Relaxed crystal structures

NaMn2O4 (Pmmn), relaxed in r2SCAN+U:
{"group": "Pmmn", "origin": 2, "cell": {"a": 5.674, "b": 11.254, "c": 5.201}, "sites": [["Na", "2a", 0.25, 0.25, 0.5648], ["Na", "2b", 0.75, 0.25, 0.1541], ["Mn", "4c", 0, 0, 0], ["Mn", "4e", 0.25, -0.0078, 0.4918], ["O", "8g", 0.0014, 0.0863, 0.3271], ["O", "4e", 0.25, 0.0921, 0.8624], ["O", "4e", 0.75, 0.0943, 0.8702]]}

NaMnPd2O6 (Cmcm), relaxed in r2SCAN+U:
{"group": "Cmcm", "cell": {"a": 8.909, "b": 5.327, "c": 11.332}, "sites": [["Mn", "4a", 0, 0, 0], ["Pd", "8e", 0.3332, 0, 0], ["O", "8f", 0, 0.3597, 0.0945], ["O", "16h", 0.1599, 0.8308, 0.0868], ["Na", "4c", 0, 0.6691, 0.25]]}

NaMn2Pd4O12 (P2/m), relaxed in r2SCAN+U:
{"group": "P2/m", "cell": {"a": 5.242, "b": 8.931, "c": 5.9, "beta": 107.49}, "sites": [["Mn", "1a", 0, 0, 0], ["Mn", "1e", 0.5, 0.5, 0], ["Pd", "2i", 0, 0.3326, 0], ["Pd", "2j", 0.5, 0.166, 0], ["Na", "1f", 0, 0.5, 0.5], ["O", "2m", 0.7364, 0, 0.1712], ["O", "4o", 0.2204, 0.1592, 0.1738], ["O", "2n", 0.2053, 0.5, 0.1912], ["O", "4o", 0.7264, 0.338, 0.1733]]}

NaMnPd2O6 (C2/m), relaxed in HSE06:
{"group": "C2/m", "cell": {"a": 5.301, "b": 8.86, "c": 5.97, "beta": 107.82}, "sites": [["Mn", "2a", 0, 0, 0], ["Pd", "4g", 0, 0.3334, 0], ["Na", "2d", 0, 0.5, 0.5], ["O", "4i", 0.7026, 0, 0.1863], ["O", "8j", 0.2281, 0.1602, 0.1697]]}

Na3Mn4Pd8O24 (C2/m), relaxed in r2SCAN+U:
{"group": "C2/m", "cell": {"a": 10.534, "b": 17.856, "c": 6.561, "beta": 59.02}, "sites": [["Mn", "2a", 0, 0, 0], ["Mn", "2b", 0, 0.5, 0], ["Mn", "4e", 0.25, 0.25, 0], ["Pd", "4g", 0, 0.1681, 0], ["Pd", "4g", 0, 0.3342, 0], ["Pd", "8j", 0.2455, 0.0832, 0.0036], ["Na", "2c", 0, 0, 0.5], ["Na", "4h", 0, 0.3358, 0.5], ["O", "4i", 0.7884, 0, 0.1714], ["O", "8j", 0.0212, 0.0798, 0.1783], ["O", "4i", 0.2567, 0, 0.1926], ["O", "8j", 0.5315, 0.0806, 0.1746], ["O", "8j", 0.0122, 0.2516, 0.1891], ["O", "8j", 0.2763, 0.3304, 0.1747], ["O", "8j", 0.278, 0.1674, 0.1721]]}

Na5Mn6Pd12O36 (P2/m), relaxed in r2SCAN+U:
{"group": "P2/m", "cell": {"a": 5.3, "b": 26.757, "c": 5.907, "beta": 107.95}, "sites": [["Mn", "1a", 0, 0, 0], ["Mn", "2j", 0.5, 0.1666, 0], ["Mn", "2i", 0, 0.3332, 0], ["Mn", "1e", 0.5, 0.5, 0], ["Pd", "2i", 0, 0.1108, 0], ["Pd", "2i", 0, 0.2222, 0], ["Pd", "2i", 0, 0.4444, 0], ["Pd", "2j", 0.5, 0.0553, 0], ["Pd", "2j", 0.5, 0.2776, 0], ["Pd", "2j", 0.5, 0.3889, 0], ["Na", "2k", 0, 0.1656, 0.5], ["Na", "2l", 0.5, 0.3332, 0.5], ["Na", "1f", 0, 0.5, 0.5], ["O", "2m", 0.738, 0, 0.1704], ["O", "4o", 0.2221, 0.053, 0.1729], ["O", "4o", 0.2061, 0.1667, 0.1909], ["O", "4o", 0.7282, 0.1125, 0.1718], ["O", "4o", 0.7288, 0.2198, 0.1756], ["O", "4o", 0.7057, 0.3332, 0.1908], ["O", "4o", 0.2288, 0.2799, 0.1756], ["O", "4o", 0.2287, 0.3867, 0.1756], ["O", "2n", 0.2058, 0.5, 0.1909], ["O", "4o", 0.7287, 0.4466, 0.1756]]}

Na5Mn6Pd12O36 (Cm), relaxed in r2SCAN+U:
{"group": "Cm", "cell": {"a": 13.156, "b": 8.956, "c": 15.302, "beta": 124.8}, "sites": [["Mn", "2a", 0.425, 0, 0.312], ["Mn", "2a", 0.641, 0, 0.6914], ["Mn", "2a", 0.8201, 0, 0.1024], ["Mn", "2a", 0.2439, 0, 0.8978], ["Mn", "2a", 0.2053, 0, 0.5265], ["Mn", "2a", 0.8663, 0, 0.4821], ["Pd", "4b", 0.423, 0.3331, 0.3096], ["Pd", "4b", 0.6364, 0.3334, 0.6911], ["Pd", "4b", 0.8203, 0.3332, 0.099], ["Pd", "4b", 0.2442, 0.3335, 0.9015], ["Pd", "4b", 0.2055, 0.3329, 0.5248], ["Pd", "4b", 0.8641, 0.3329, 0.4812], ["O", "2a", 0.59, 0, 0.4514], ["O", "2a", 0.4781, 0, 0.5526], ["O", "4b", 0.5965, 0.3427, 0.4543], ["O", "4b", 0.4787, 0.341, 0.5462], ["O", "2a", 0.9622, 0, 0.2427], ["O", "2a", 0.081, 0, 0.7403], ["O", "4b", 0.9656, 0.3379, 0.2493], ["O", "4b", 0.0951, 0.3386, 0.7514], ["O", "2a", 0.3916, 0, 0.0644], ["O", "2a", 0.6871, 0, 0.9512], ["O", "4b", 0.388, 0.3402, 0.0587], ["O", "4b", 0.6798, 0.339, 0.9423], ["O", "2a", 0.2508, 0, 0.1357], ["O", "2a", 0.8126, 0, 0.8634], ["O", "4b", 0.2548, 0.3417, 0.1378], ["O", "4b", 0.7929, 0.3351, 0.8429], ["O", "2a", 0.859, 0, 0.3544], ["O", "2a", 0.2004, 0, 0.6497], ["O", "4b", 0.8598, 0.3382, 0.3488], ["O", "4b", 0.206, 0.3377, 0.6557], ["O", "2a", 0.2429, 0, 0.4201], ["O", "2a", 0.8303, 0, 0.5881], ["O", "4b", 0.2443, 0.3418, 0.4162], ["O", "4b", 0.8288, 0.3368, 0.5926], ["Na", "4b", 0.6387, 0.2101, 0.2368], ["Na", "4b", 0.4299, 0.2515, 0.765], ["Na", "2a", 1.0248, 0, 1.0209]]}

Na5Mn6Pd12O36 (Cm), relaxed in r2SCAN+U:
{"group": "Cm", "cell": {"a": 13.875, "b": 8.947, "c": 15.607, "beta": 128.1}, "sites": [["Mn", "2a", 0.425, 0, 0.312], ["Mn", "2a", 0.6584, 0, 0.6839], ["Pd", "2a", 0.8274, 0, 0.0991], ["Pd", "2a", 0.2546, 0, 0.8946], ["Pd", "2a", 0.2142, 0, 0.5197], ["Pd", "2a", 0.8714, 0, 0.4784], ["Mn", "4b", 0.4222, 0.3335, 0.3104], ["Mn", "4b", 0.6591, 0.3335, 0.6849], ["Pd", "4b", 0.8224, 0.3334, 0.0954], ["Pd", "4b", 0.26, 0.3334, 0.8984], ["Pd", "4b", 0.2164, 0.3339, 0.5215], ["Pd", "4b", 0.8687, 0.3342, 0.476], ["O", "2a", 0.6, 0, 0.4514], ["O", "2a", 0.4849, 0, 0.5451], ["O", "4b", 0.5981, 0.3317, 0.4454], ["O", "4b", 0.4883, 0.3314, 0.5516], ["O", "2a", 0.9669, 0, 0.2561], ["O", "2a", 0.1138, 0, 0.7379], ["O", "4b", 0.9599, 0.3336, 0.2526], ["O", "4b", 0.1209, 0.3333, 0.7416], ["O", "2a", 0.3877, 0, 0.057], ["O", "2a", 0.6951, 0, 0.9367], ["O", "4b", 0.3977, 0.3325, 0.0635], ["O", "4b", 0.6858, 0.3323, 0.9304], ["O", "2a", 0.2515, 0, 0.1255], ["O", "2a", 0.83, 0, 0.8675], ["O", "4b", 0.2646, 0.3344, 0.1366], ["O", "4b", 0.8146, 0.3344, 0.8535], ["O", "2a", 0.8735, 0, 0.3522], ["O", "2a", 0.2102, 0, 0.6453], ["O", "4b", 0.8661, 0.3328, 0.3469], ["O", "4b", 0.2173, 0.3316, 0.6498], ["O", "2a", 0.2403, 0, 0.4049], ["O", "2a", 0.8451, 0, 0.5933], ["O", "4b", 0.2451, 0.3348, 0.4098], ["O", "4b", 0.8407, 0.3344, 0.5885], ["Na", "4b", 0.6062, 0.2922, 0.2532], ["Na", "4b", 0.4762, 0.2892, 0.7481], ["Na", "2a", 0.0388, 0, 0.0058]]}
